Relaxed structures from a DFT study of the reaction O-H* + O-AlMe(OiPr)* → (O)2Al(OiPr)* + CH4 (later ligand exchange; following O-H* + AlMe2(OiPr) → O-AlMe(OiPr)* + CH4; the grafted Al is bonded to two O of the surface) on amorphous InGaZnO4 with 6.9 OH per nm²

They can include metastable forms and reference structures, such as a clean host or a free molecule. Learned potentials proposed many of the starting structures, and made any amorphous part.

A slab (AlC3Ga12H19In12O56Zn12), relaxed in r2SCAN+rVV10 with the first 49 atoms held:
115
Lattice="10.829 0 0 0.3179 10.7511 0 0 0 27.5" pbc="T T F"
H 6.159 1.301 6.038
H 9.985 6.903 6
O 6.706 1.677 6.732
H 1.832 8.44 6.737
O 10.09 6.826 6.95
O 8.868 9.608 7.05
H 6.772 5.285 7.134
O 2.513 8.651 7.381
H 3.297 10.146 7.561
Zn 3.717 7.121 7.902
Zn 6.086 3.032 8.03
O 6.423 4.947 7.963
O 2.601 5.678 8.016
In 7.698 0.346 8.124
Zn 0.766 6.134 8.088
Ga 9.493 8.29 8.071
O 3.888 10.652 8.162
O 5.386 7.717 8.442
O 4.489 2.702 9.114
O 0.259 7.92 9.051
O 1.716 3.176 9.243
Zn 1.709 9.127 9.236
Ga 4.83 9.322 9.173
O 7.258 2.042 9.269
In 2.622 1.39 9.402
H 9.552 5.044 9.396
O 10.501 5.272 9.447
O 8.415 7.617 9.45
O 6.345 10.305 9.376
In 3.377 4.463 9.578
In 6.727 6.307 9.645
O 9.246 10.39 9.787
O 0.994 0.127 9.881
O 3.435 8.628 10.243
In 5.629 1.426 10.6
O 8.09 4.944 10.619
O 4.987 5.459 10.582
Ga 10.218 0.599 10.681
O 9.913 2.411 10.734
Zn 8.079 2.971 10.749
In 10.23 7.105 10.838
In 7.68 9.351 10.783
In 0.573 3.853 10.89
O 3.678 0.929 11.12
O 2.184 5.177 11.183
Zn 4.381 7.154 11.381
O 6.286 7.765 11.385
O 6.467 2.804 11.964
Zn 2.419 8.978 11.968
O 0.528 8.494 11.891
O 6.535 0.052 11.961
O 1.502 2.484 12.219
O 10.422 5.539 12.185
Zn 5.77 4.572 12.267
Ga 8.71 5.009 12.432
O 9.89 0.334 12.507
O 8.714 8.329 12.508
Ga 2.836 1.243 12.85
O 3.261 7.306 12.933
Ga 7.045 7.55 13.093
Ga 10.262 9.336 13.102
In 2.516 5.321 13.191
O 7.232 5.725 13.249
O 2.567 10.302 13.239
O 8.978 3.387 13.277
In 10.68 2.063 13.463
In 6.426 1.159 13.627
O 4.41 4.563 13.621
O 4.372 1.658 13.891
O 5.879 8.273 14.298
O 1.565 1.584 14.591
O 1.356 4.601 14.715
Zn 3.939 7.857 14.707
Ga 4.724 3.236 14.824
O 10.721 9.589 14.864
O 7.731 10.59 14.946
O 6.569 2.804 15.009
Ga 8.328 3.309 15.022
Zn 1.856 10.433 15.142
O 9.651 2.076 15.446
Ga 6.848 9.13 15.634
Zn 9.147 0.27 15.766
O 8.77 4.832 15.939
O 8.109 7.742 15.898
O 3.239 9.284 15.864
O 3.319 6.452 15.957
Ga 1.688 5.795 16.099
Zn 9.993 8.347 16.214
In 1.425 2.734 16.25
O 3.621 3.224 16.337
H 5.104 5.984 16.449
Ga 7.514 6.136 16.529
O 10.966 6.756 16.526
O 5.889 5.428 16.638
H 2.964 8.79 16.645
H 3.916 3.923 16.937
Al 10.085 5.319 17.04
H 5.062 9.613 17.016
O 1.216 0.835 17.09
O 5.966 9.313 17.189
O 0.736 4.399 17.296
O 9.639 9.919 17.374
H 0.538 0.646 17.747
H 8.828 9.866 17.891
O 8.755 5.925 18.107
H 6.965 7.813 18.808
H 9.448 7.715 18.878
C 8.867 6.846 19.219
C 7.477 7.287 19.62
H 6.879 6.421 19.91
H 10.607 5.819 19.991
C 9.622 6.149 20.331
H 7.529 7.972 20.468
H 9.063 5.276 20.676
H 9.768 6.826 21.174
